Relaxed structures from a DFT study of CF3 adsorbed on bare cubic TaN(100), distorted

They can include metastable forms and reference structures, such as a clean host or a free molecule. Learned potentials proposed many of the starting structures, and made any amorphous part.

A slab (1 C, 3 F, 48 N and 48 Ta atoms), relaxed in rev-vdW-DF2 with the first 32 atoms held:
100
Lattice="12.4534 0 0 0 12.4534 0 0 0 22.0792" pbc="T T F"
N 0 0 5.018
N 3.113 0 5.018
N 6.226 0 5.018
N 9.339 0 5.018
Ta 1.557 1.557 5.018
Ta 4.67 1.557 5.018
Ta 7.783 1.557 5.018
Ta 10.897 1.557 5.018
N 0 3.113 5.018
N 3.113 3.113 5.018
N 6.226 3.113 5.018
N 9.339 3.113 5.018
Ta 1.557 4.67 5.018
Ta 4.67 4.67 5.018
Ta 7.783 4.67 5.018
Ta 10.897 4.67 5.018
N 0 6.226 5.018
N 3.113 6.226 5.018
N 6.226 6.226 5.018
N 9.339 6.226 5.018
Ta 1.557 7.783 5.018
Ta 4.67 7.783 5.018
Ta 7.783 7.783 5.018
Ta 10.897 7.783 5.018
N 0 9.339 5.018
N 3.113 9.339 5.018
N 6.226 9.339 5.018
N 9.339 9.339 5.018
Ta 1.557 10.897 5.018
Ta 4.67 10.897 5.018
Ta 7.783 10.897 5.018
Ta 10.897 10.897 5.018
N 1.576 1.739 7.14
N 1.583 4.494 7.144
N 7.778 4.521 7.102
N 10.899 4.837 7.148
N 4.661 4.857 7.141
Ta 9.186 6.234 7.145
N 10.905 7.626 7.146
N 7.768 7.941 7.105
N 1.572 7.965 7.145
N 4.647 11.085 7.148
Ta 0.118 0 7.226
Ta 2.931 0.012 7.176
Ta 9.184 -0.001 7.164
N 4.654 1.376 7.155
N 10.871 1.394 7.17
N 7.789 1.734 7.159
Ta 3.303 3.104 7.172
Ta 6.093 3.12 7.241
Ta 9.466 3.135 7.179
Ta 0.138 6.227 7.226
Ta 2.936 6.235 7.169
N 4.668 7.599 7.151
Ta 3.281 9.342 7.169
Ta 9.456 9.32 7.182
N 1.584 10.729 7.151
N 7.778 10.729 7.154
N 10.869 11.062 7.173
Ta 6.328 0.021 7.27
Ta 12.347 3.111 7.255
Ta 6.397 6.23 7.321
Ta 6.1 9.329 7.267
Ta 12.35 9.352 7.258
Ta 4.706 4.587 9.242
Ta 7.684 1.493 9.27
Ta 1.458 1.593 9.254
Ta 10.987 1.635 9.275
Ta 1.455 4.646 9.252
Ta 10.986 4.594 9.255
N 9.454 6.234 9.303
Ta 1.462 7.833 9.257
Ta 4.691 7.837 9.254
Ta 10.982 7.875 9.26
Ta 10.989 10.834 9.279
Ta 1.461 10.855 9.267
Ta 4.739 10.863 9.253
Ta 7.726 10.944 9.266
N 9.341 0.004 9.418
Ta 4.726 1.529 9.444
N 3.096 3.112 9.414
N 9.349 3.13 9.433
N 3.051 6.23 9.398
N 3.072 12.441 9.384
Ta 7.728 4.855 9.5
N 6.019 6.224 9.546
Ta 7.714 7.639 9.498
N 9.34 9.335 9.451
N 3.118 9.357 9.482
N 12.428 0 9.607
N 6.305 3.155 9.562
N 12.441 6.24 9.582
N 6.272 9.313 9.631
N 6.207 12.401 9.656
N 0.022 3.114 9.794
N 0.015 9.352 9.816
C 7.844 6.246 11.29
F 4.599 1.59 11.36
F 9.007 6.259 12.071
F 6.811 6.247 12.224

A slab (1 C, 3 F, 48 N and 48 Ta atoms), relaxed in vdW-DF2 with the first 32 atoms held:
100
Lattice="12.7711 0 0 0 12.7711 0 0 0 22.6424" pbc="T T F"
N 0 0 5.146
N 3.193 0 5.146
N 6.385 0 5.146
N 9.578 0 5.146
Ta 1.596 1.596 5.146
Ta 4.789 1.596 5.146
Ta 7.981 1.596 5.146
Ta 11.175 1.596 5.146
N 0 3.193 5.146
N 3.193 3.193 5.146
N 6.385 3.193 5.146
N 9.578 3.193 5.146
Ta 1.596 4.789 5.146
Ta 4.789 4.789 5.146
Ta 7.981 4.789 5.146
Ta 11.175 4.789 5.146
N 0 6.385 5.146
N 3.193 6.385 5.146
N 6.385 6.385 5.146
N 9.578 6.385 5.146
Ta 1.596 7.981 5.146
Ta 4.789 7.981 5.146
Ta 7.981 7.981 5.146
Ta 11.175 7.981 5.146
N 0 9.578 5.146
N 3.193 9.578 5.146
N 6.385 9.578 5.146
N 9.578 9.578 5.146
Ta 1.596 11.175 5.146
Ta 4.789 11.175 5.146
Ta 7.981 11.175 5.146
Ta 11.175 11.175 5.146
N 8.024 4.742 7.226
N 7.839 8.092 7.21
Ta 9.433 0.041 7.326
N 4.768 1.409 7.337
N 1.674 1.76 7.32
Ta 9.701 3.158 7.327
N 1.692 4.579 7.331
N 11.171 4.935 7.332
N 4.832 5.007 7.348
N 1.67 8.145 7.343
N 1.696 10.983 7.345
N 8.026 11 7.332
N 4.74 11.382 7.312
N 11.186 1.403 7.392
N 7.981 1.79 7.409
Ta 3.477 3.202 7.359
Ta 6.244 3.218 7.417
Ta 0.218 6.357 7.381
Ta 3.011 6.376 7.375
Ta 9.521 6.554 7.368
N 4.836 7.76 7.357
N 11.332 7.854 7.376
Ta 9.617 9.379 7.36
Ta 3.441 9.562 7.362
Ta 6.212 9.591 7.43
N 11.103 11.232 7.37
Ta 0.16 12.732 7.398
Ta 2.976 12.757 7.363
Ta 6.455 0.032 7.499
Ta 12.728 3.17 7.474
Ta 12.757 9.584 7.516
Ta 6.571 6.377 7.679
Ta 1.442 1.695 9.53
Ta 11.341 4.649 9.521
Ta 1.462 4.661 9.528
Ta 4.901 4.715 9.529
N 9.751 6.338 9.547
Ta 4.874 8.049 9.525
Ta 1.474 8.074 9.545
Ta 11.326 11.001 9.545
Ta 4.937 11.283 9.529
Ta 7.867 11.318 9.546
N 9.515 0.011 9.595
Ta 7.792 1.483 9.59
Ta 11.321 1.742 9.555
N 3.209 3.179 9.598
N 9.657 3.234 9.628
N 3.155 6.38 9.551
Ta 11.347 8.087 9.559
N 3.227 9.592 9.65
Ta 1.456 11.035 9.558
N 3.193 12.77 9.559
N 9.627 9.548 9.651
Ta 4.858 1.498 9.75
N 6.497 3.258 9.812
N 0.037 6.374 9.771
Ta 7.963 7.822 9.834
N 6.457 9.557 9.824
N 12.736 12.741 9.772
Ta 7.971 5.066 9.908
N 6.156 6.397 9.957
N 0.025 3.179 10.279
N 0.03 9.565 10.301
N 6.431 12.689 10.26
F 4.662 1.65 11.681
C 8.119 6.484 11.678
F 9.33 6.493 12.434
F 7.102 6.534 12.655

A slab (48 N and 48 Ta atoms), relaxed in rev-vdW-DF2 with the first 32 atoms held:
96
Lattice="12.4534 0 0 0 12.4534 0 0 0 22.0792" pbc="T T F"
N 0 0 5.018
N 3.113 0 5.018
N 6.226 0 5.018
N 9.339 0 5.018
Ta 1.557 1.557 5.018
Ta 4.67 1.557 5.018
Ta 7.783 1.557 5.018
Ta 10.897 1.557 5.018
N 0 3.113 5.018
N 3.113 3.113 5.018
N 6.226 3.113 5.018
N 9.339 3.113 5.018
Ta 1.557 4.67 5.018
Ta 4.67 4.67 5.018
Ta 7.783 4.67 5.018
Ta 10.897 4.67 5.018
N 0 6.226 5.018
N 3.113 6.226 5.018
N 6.226 6.226 5.018
N 9.339 6.226 5.018
Ta 1.557 7.783 5.018
Ta 4.67 7.783 5.018
Ta 7.783 7.783 5.018
Ta 10.897 7.783 5.018
N 0 9.339 5.018
N 3.113 9.339 5.018
N 6.226 9.339 5.018
N 9.339 9.339 5.018
Ta 1.557 10.897 5.018
Ta 4.67 10.897 5.018
Ta 7.783 10.897 5.018
Ta 10.897 10.897 5.018
N 4.659 4.843 7.09
N 10.921 4.838 7.135
N 4.659 7.611 7.09
N 10.921 7.614 7.134
Ta 0.123 -0.001 7.206
Ta 2.936 -0.001 7.18
Ta 6.341 -0.001 7.249
Ta 9.175 0 7.171
N 4.648 1.376 7.155
N 10.87 1.387 7.16
N 1.574 1.727 7.16
N 7.802 1.736 7.168
Ta 3.258 3.102 7.211
Ta 6.119 3.122 7.226
Ta 9.481 3.139 7.172
N 1.565 4.491 7.151
N 7.785 4.522 7.174
Ta 0.153 6.226 7.229
Ta 2.931 6.227 7.165
Ta 9.198 6.227 7.152
N 7.785 7.931 7.174
N 1.564 7.962 7.152
Ta 6.119 9.332 7.226
Ta 9.48 9.313 7.172
Ta 3.257 9.351 7.211
N 1.572 10.725 7.16
N 7.802 10.718 7.168
N 4.649 11.076 7.154
N 10.869 11.065 7.159
Ta 12.343 3.103 7.257
Ta 6.369 6.227 7.331
Ta 12.342 9.35 7.257
Ta 4.566 4.588 9.16
Ta 11.005 4.585 9.248
Ta 4.565 7.865 9.16
Ta 11.004 7.864 9.247
Ta 7.689 1.487 9.272
Ta 1.478 1.586 9.275
Ta 4.716 1.589 9.269
Ta 10.992 1.629 9.267
Ta 1.514 4.605 9.276
N 9.51 6.225 9.267
Ta 1.516 7.846 9.276
Ta 10.992 10.821 9.266
Ta 1.481 10.865 9.274
Ta 4.711 10.863 9.269
Ta 7.689 10.968 9.272
N 3.085 0 9.426
N 9.328 0 9.41
N 9.337 3.137 9.412
N 9.336 9.316 9.412
Ta 7.662 4.787 9.472
N 3.125 6.226 9.456
Ta 7.66 7.67 9.471
N 3.083 3.031 9.601
N 6.234 3.157 9.59
N 0.028 6.226 9.561
N 6.233 9.298 9.588
N 3.082 9.42 9.607
N 12.424 12.452 9.592
N 6.154 12.452 9.665
N 0.024 3.106 9.795
N 0.024 9.345 9.792
N 7.232 6.228 10.677

A slab (48 N and 48 Ta atoms), relaxed in vdW-DF2 with the first 32 atoms held:
96
Lattice="12.7711 0 0 0 12.7711 0 0 0 22.6424" pbc="T T F"
N 0 0 5.146
N 3.193 0 5.146
N 6.385 0 5.146
N 9.578 0 5.146
Ta 1.596 1.596 5.146
Ta 4.789 1.596 5.146
Ta 7.981 1.596 5.146
Ta 11.175 1.596 5.146
N 0 3.193 5.146
N 3.193 3.193 5.146
N 6.385 3.193 5.146
N 9.578 3.193 5.146
Ta 1.596 4.789 5.146
Ta 4.789 4.789 5.146
Ta 7.981 4.789 5.146
Ta 11.175 4.789 5.146
N 0 6.385 5.146
N 3.193 6.385 5.146
N 6.385 6.385 5.146
N 9.578 6.385 5.146
Ta 1.596 7.981 5.146
Ta 4.789 7.981 5.146
Ta 7.981 7.981 5.146
Ta 11.175 7.981 5.146
N 0 9.578 5.146
N 3.193 9.578 5.146
N 6.385 9.578 5.146
N 9.578 9.578 5.146
Ta 1.596 11.175 5.146
Ta 4.789 11.175 5.146
Ta 7.981 11.175 5.146
Ta 11.175 11.175 5.146
N 4.848 4.987 7.243
Ta 9.364 0.012 7.326
Ta 9.726 3.251 7.328
N 1.642 4.601 7.322
N 8.023 4.734 7.333
N 11.214 5.01 7.348
Ta 3.024 6.379 7.339
N 4.856 7.762 7.255
N 11.347 7.881 7.341
N 7.883 8.111 7.309
Ta 9.644 9.428 7.348
N 1.695 10.996 7.333
N 11.094 11.273 7.348
N 4.656 11.387 7.335
Ta 2.923 0.015 7.362
N 4.694 1.434 7.353
N 11.107 1.42 7.365
N 1.622 1.792 7.353
N 8.028 1.821 7.418
Ta 3.375 3.228 7.413
Ta 6.248 3.187 7.399
Ta 0.239 6.39 7.401
Ta 9.555 6.555 7.351
N 1.661 8.156 7.351
Ta 3.414 9.545 7.407
Ta 6.251 9.586 7.394
N 8.022 10.979 7.385
Ta 0.109 12.759 7.38
Ta 6.425 12.761 7.446
Ta 12.677 3.203 7.471
Ta 12.747 9.623 7.497
Ta 6.584 6.366 7.713
Ta 4.625 4.7 9.39
Ta 4.736 8.119 9.402
Ta 4.882 1.468 9.549
Ta 11.297 1.814 9.546
Ta 1.451 4.681 9.547
Ta 11.337 4.756 9.517
N 9.814 6.534 9.503
Ta 11.326 8.165 9.528
Ta 11.309 11.073 9.527
Ta 4.878 11.24 9.528
Ta 7.793 11.187 9.548
N 3.144 0.008 9.587
Ta 7.79 1.313 9.576
Ta 1.425 1.734 9.55
N 9.605 3.308 9.622
N 3.281 6.384 9.611
Ta 1.449 8.166 9.572
N 9.626 9.61 9.607
Ta 1.451 11.117 9.555
N 9.488 12.74 9.574
N 3.152 9.697 9.745
N 12.685 0.061 9.776
N 3.151 3.086 9.758
Ta 7.793 4.641 9.793
N 0.059 6.433 9.781
N 6.421 9.47 9.84
N 6.371 3.121 9.856
Ta 7.918 7.579 9.921
N 12.747 3.233 10.295
N 0.012 9.651 10.306
N 6.314 12.701 10.282
N 7.545 6.097 11.073
